Relaxed structures: Fm-3m HfC(100) on I-42d CuAlTe2(001)

13 cells of HfC(100) on 4 of CuAlTe2(001), with [05-1] along [100]; the film is strained by +1.9% and +1.9% in the plane and −0.5% along its normal. The learned potential PET-MAD placed the film on the substrate, for up to three pairs of terminations. DFT then relaxed up to 6 Å on each side of the interface, with the rest of the substrate held and the rest of the film rigid, and the same atoms of each slab alone.

The interface (28 Al, 65 C, 28 Cu, 65 Hf and 56 Te atoms), relaxed in r2SCAN+rVV10:
242
Lattice="12.0345 0 0 0 12.0345 0 0 0 48" pbc="T T F"
Te 4.414 4.869 7.336
Te 10.431 4.869 7.336
Te 4.414 10.886 7.336
Te 10.431 10.886 7.336
Cu 3.63 3.642 9.334
Cu 9.648 3.642 9.334
Cu 3.63 9.66 9.334
Cu 9.648 9.66 9.334
Al 5.474 5.573 9.428
Al 11.492 5.573 9.428
Al 5.474 11.591 9.428
Al 11.492 11.591 9.428
Te 4.419 1.603 10.697
Te 10.437 1.603 10.697
Te 1.518 4.511 10.655
Te 7.535 4.511 10.655
Te 4.419 7.62 10.697
Te 10.437 7.62 10.697
Te 1.518 10.528 10.655
Te 7.535 10.528 10.655
Al 0.026 3.001 12.202
Al 6.043 3.001 12.202
Cu 2.993 6.016 12.154
Cu 9.01 6.016 12.154
Al 0.026 9.018 12.202
Al 6.043 9.018 12.202
Cu 2.993 12.033 12.154
Cu 9.01 12.033 12.154
Te 1.504 1.451 13.684
Te 7.522 1.451 13.684
Te 4.513 4.566 13.684
Te 10.53 4.566 13.684
Te 1.504 7.468 13.684
Te 7.522 7.468 13.684
Te 4.513 10.584 13.684
Te 10.53 10.584 13.684
Cu 0 0 15.179
Cu 6.017 0 15.179
Al 3.009 3.009 15.179
Al 9.026 3.009 15.179
Cu 0 6.017 15.179
Cu 6.017 6.017 15.179
Al 3.009 9.026 15.179
Al 9.026 9.026 15.179
Te 4.566 1.504 16.674
Te 10.584 1.504 16.674
Te 1.451 4.513 16.674
Te 7.468 4.513 16.674
Te 4.566 7.522 16.674
Te 10.584 7.522 16.674
Te 1.451 10.53 16.674
Te 7.468 10.53 16.674
Al 3.009 0 18.169
Al 9.026 0 18.169
Cu 0 3.009 18.169
Cu 6.017 3.009 18.169
Al 3.009 6.017 18.169
Al 9.026 6.017 18.169
Cu 0 9.026 18.169
Cu 6.017 9.026 18.169
Te 1.504 1.558 19.664
Te 7.522 1.558 19.664
Te 4.513 4.459 19.664
Te 10.53 4.459 19.664
Te 1.504 7.575 19.664
Te 7.522 7.575 19.664
Te 4.513 10.477 19.664
Te 10.53 10.477 19.664
Al 0 0 21.159
Al 6.017 0 21.159
Cu 3.009 3.009 21.159
Cu 9.026 3.009 21.159
Al 0 6.017 21.159
Al 6.017 6.017 21.159
Cu 3.009 9.026 21.159
Cu 9.026 9.026 21.159
Te 4.459 1.504 22.654
Te 10.477 1.504 22.654
Te 1.558 4.513 22.654
Te 7.575 4.513 22.654
Te 4.459 7.522 22.654
Te 10.477 7.522 22.654
Te 1.558 10.53 22.654
Te 7.575 10.53 22.654
Al 0.007 2.973 24.137
Al 12.022 9.017 24.109
Al 6.045 2.957 24.157
Cu 3.065 5.971 24.175
Cu 9.064 5.994 24.174
Al 6.022 8.994 24.168
Cu 3.027 12.025 24.191
Cu 9.039 12.033 24.163
Te 1.557 7.541 25.57
Te 10.647 10.646 25.62
Te 7.616 1.515 25.717
Te 1.603 1.571 25.702
Te 4.696 4.634 25.67
Te 10.638 4.576 25.656
Te 7.608 7.524 25.672
Te 4.626 10.658 25.696
Al 8.374 9.849 26.672
Al 2.491 3.818 26.773
Al 8.358 3.833 26.79
Al 2.474 9.675 26.764
Cu 0.562 5.559 26.873
Cu 6.716 11.487 26.936
Cu 0.633 11.564 26.854
Cu 6.719 5.508 26.996
Te 2.042 5.226 28.84
Te 1.365 10.4 28.93
Te 8.212 5.223 29.232
Te 7.511 10.291 29.262
C 9.402 0.868 31.545
C 1.989 1.763 31.534
C 6.603 2.651 31.548
C 11.25 3.608 31.543
C 5.68 7.308 31.545
C 10.329 8.249 31.543
C 4.749 11.952 31.541
Hf 7.068 0.414 31.573
Hf 11.704 1.298 31.608
Hf 4.307 2.224 31.607
Hf 8.947 3.118 31.569
Hf 1.508 4.037 31.556
C 3.878 4.522 31.554
Hf 6.114 4.993 31.563
C 8.494 5.497 31.584
Hf 10.81 5.938 31.596
C 1.041 6.431 31.559
Hf 3.381 6.859 31.583
Hf 8.009 7.779 31.591
Hf 0.593 8.69 31.573
C 2.954 9.137 31.559
Hf 5.197 9.612 31.585
C 7.542 10.073 31.602
Hf 9.886 10.566 31.582
C 0.089 11.047 31.568
Hf 2.479 11.509 31.555
C 7.082 0.367 33.797
Hf 9.393 0.834 33.829
C 11.71 1.304 33.806
Hf 1.991 1.761 33.831
C 4.301 2.22 33.806
Hf 6.62 2.696 33.826
C 8.929 3.158 33.795
Hf 11.252 3.612 33.827
C 1.529 4.077 33.807
Hf 3.828 4.539 33.825
C 6.163 4.997 33.798
Hf 8.462 5.452 33.822
C 10.785 5.928 33.796
Hf 1.072 6.382 33.825
C 3.376 6.844 33.8
Hf 5.689 7.312 33.826
C 8.006 7.778 33.791
Hf 10.326 8.244 33.828
C 0.604 8.714 33.801
Hf 2.907 9.173 33.823
C 5.232 9.63 33.799
Hf 7.541 10.105 33.824
C 9.851 10.559 33.798
Hf 0.155 11.016 33.825
C 2.448 11.48 33.803
Hf 4.764 11.944 33.827
Hf 7.081 0.372 36.114
C 9.396 0.837 36.113
Hf 11.71 1.298 36.114
C 1.99 1.763 36.113
Hf 4.304 2.224 36.114
C 6.619 2.689 36.113
Hf 8.933 3.15 36.114
C 11.247 3.614 36.113
Hf 1.527 4.075 36.114
C 3.841 4.54 36.113
Hf 6.155 5.001 36.114
C 8.47 5.466 36.113
Hf 10.784 5.927 36.114
C 1.064 6.392 36.113
Hf 3.378 6.853 36.114
C 5.693 7.317 36.113
Hf 8.007 7.778 36.114
C 10.322 8.243 36.113
Hf 0.601 8.704 36.114
C 2.916 9.169 36.113
Hf 5.23 9.63 36.114
C 7.544 10.095 36.113
Hf 9.858 10.556 36.114
C 0.139 11.02 36.113
Hf 2.452 11.481 36.114
C 4.767 11.946 36.113
C 7.079 0.373 38.43
Hf 9.397 0.837 38.383
C 11.708 1.298 38.43
Hf 1.991 1.763 38.383
C 4.302 2.224 38.43
Hf 6.62 2.689 38.383
C 8.931 3.15 38.43
Hf 11.248 3.615 38.383
C 1.525 4.076 38.43
Hf 3.843 4.54 38.383
C 6.153 5.001 38.43
Hf 8.471 5.466 38.383
C 10.782 5.927 38.43
Hf 1.065 6.392 38.383
C 3.376 6.853 38.43
Hf 5.694 7.317 38.383
C 8.005 7.779 38.43
Hf 10.323 8.243 38.383
C 0.599 8.704 38.43
Hf 2.917 9.169 38.383
C 5.228 9.63 38.43
Hf 7.546 10.095 38.383
C 9.856 10.556 38.43
Hf 0.14 11.02 38.383
C 2.45 11.482 38.43
Hf 4.768 11.946 38.383
Hf 7.081 0.373 40.623
Hf 11.709 1.299 40.623
Hf 4.303 2.225 40.623
Hf 8.932 3.151 40.623
Hf 1.526 4.076 40.623
Hf 6.155 5.002 40.623
Hf 10.784 5.928 40.623
Hf 3.378 6.853 40.623
Hf 8.006 7.779 40.623
Hf 0.601 8.705 40.623
Hf 5.229 9.631 40.623
Hf 9.858 10.556 40.623
Hf 2.452 11.482 40.623
C 9.395 0.836 40.696
C 1.989 1.762 40.696
C 6.618 2.687 40.696
C 11.246 3.613 40.696
C 3.841 4.539 40.696
C 8.469 5.465 40.696
C 1.063 6.39 40.696
C 5.692 7.316 40.696
C 10.321 8.242 40.696
C 2.915 9.168 40.696
C 7.544 10.093 40.696
C 0.138 11.019 40.696
C 4.766 11.945 40.696

The strained slab of Fm-3m HfC(100) alone (65 C and 65 Hf atoms), relaxed in r2SCAN+rVV10:
130
Lattice="12.0345 0 0 0 12.0345 0 0 0 22.4" pbc="T T F"
C 9.406 0.843 6.608
C 2 1.769 6.608
C 6.628 2.695 6.608
C 11.257 3.62 6.608
C 3.851 4.546 6.608
C 8.48 5.472 6.608
C 1.074 6.398 6.608
C 5.703 7.323 6.608
C 10.331 8.249 6.608
C 2.925 9.175 6.608
C 7.554 10.101 6.608
C 0.148 11.026 6.608
C 4.777 11.952 6.608
Hf 7.092 0.381 6.686
Hf 11.72 1.306 6.686
Hf 4.314 2.232 6.686
Hf 8.943 3.158 6.686
Hf 1.537 4.083 6.686
Hf 6.166 5.009 6.686
Hf 10.795 5.935 6.686
Hf 3.389 6.861 6.686
Hf 8.017 7.786 6.686
Hf 0.612 8.712 6.686
Hf 5.24 9.638 6.686
Hf 9.869 10.564 6.686
Hf 2.463 11.489 6.686
C 7.091 0.38 8.884
Hf 9.406 0.844 8.919
C 11.72 1.306 8.884
Hf 2 1.769 8.919
C 4.314 2.232 8.884
Hf 6.629 2.695 8.919
C 8.943 3.158 8.884
Hf 11.258 3.621 8.919
C 1.537 4.083 8.884
Hf 3.852 4.546 8.919
C 6.166 5.009 8.884
Hf 8.481 5.472 8.919
C 10.794 5.935 8.884
Hf 1.075 6.398 8.919
C 3.389 6.861 8.884
Hf 5.703 7.324 8.919
C 8.017 7.786 8.884
Hf 10.332 8.249 8.919
C 0.611 8.712 8.884
Hf 2.926 9.175 8.919
C 5.24 9.638 8.884
Hf 7.555 10.101 8.919
C 9.869 10.563 8.884
Hf 0.149 11.027 8.919
C 2.463 11.489 8.884
Hf 4.778 11.952 8.919
Hf 7.092 0.38 11.201
C 9.406 0.845 11.2
Hf 11.72 1.306 11.201
C 2.001 1.77 11.2
Hf 4.314 2.231 11.201
C 6.629 2.696 11.2
Hf 8.943 3.157 11.201
C 11.258 3.622 11.2
Hf 1.537 4.083 11.201
C 3.852 4.548 11.2
Hf 6.166 5.009 11.201
C 8.481 5.473 11.2
Hf 10.795 5.934 11.201
C 1.075 6.399 11.2
Hf 3.389 6.86 11.201
C 5.704 7.325 11.2
Hf 8.018 7.786 11.201
C 10.332 8.251 11.2
Hf 0.612 8.711 11.201
C 2.926 9.176 11.2
Hf 5.24 9.637 11.201
C 7.555 10.102 11.2
Hf 9.869 10.563 11.201
C 0.149 11.028 11.2
Hf 2.463 11.489 11.201
C 4.778 11.953 11.2
C 7.09 0.38 13.517
Hf 9.408 0.845 13.47
C 11.718 1.306 13.517
Hf 2.002 1.77 13.47
C 4.313 2.232 13.517
Hf 6.63 2.696 13.47
C 8.941 3.157 13.517
Hf 11.259 3.622 13.47
C 1.535 4.083 13.517
Hf 3.853 4.548 13.47
C 6.164 5.009 13.517
Hf 8.482 5.473 13.47
C 10.793 5.934 13.517
Hf 1.076 6.399 13.47
C 3.387 6.86 13.517
Hf 5.705 7.325 13.47
C 8.015 7.786 13.517
Hf 10.333 8.251 13.47
C 0.61 8.712 13.517
Hf 2.928 9.176 13.47
C 5.238 9.637 13.517
Hf 7.556 10.102 13.47
C 9.867 10.563 13.517
Hf 0.15 11.028 13.47
C 2.461 11.489 13.517
Hf 4.779 11.954 13.47
Hf 7.091 0.381 15.71
Hf 11.72 1.306 15.71
Hf 4.314 2.232 15.71
Hf 8.943 3.158 15.71
Hf 1.537 4.084 15.71
Hf 6.166 5.009 15.71
Hf 10.794 5.935 15.71
Hf 3.388 6.861 15.71
Hf 8.017 7.787 15.71
Hf 0.611 8.712 15.71
Hf 5.24 9.638 15.71
Hf 9.868 10.564 15.71
Hf 2.463 11.489 15.71
C 9.406 0.843 15.783
C 2 1.769 15.783
C 6.628 2.695 15.783
C 11.257 3.62 15.783
C 3.851 4.546 15.783
C 8.48 5.472 15.783
C 1.074 6.398 15.783
C 5.703 7.323 15.783
C 10.331 8.249 15.783
C 2.925 9.175 15.783
C 7.554 10.101 15.783
C 0.148 11.026 15.783
C 4.777 11.952 15.783
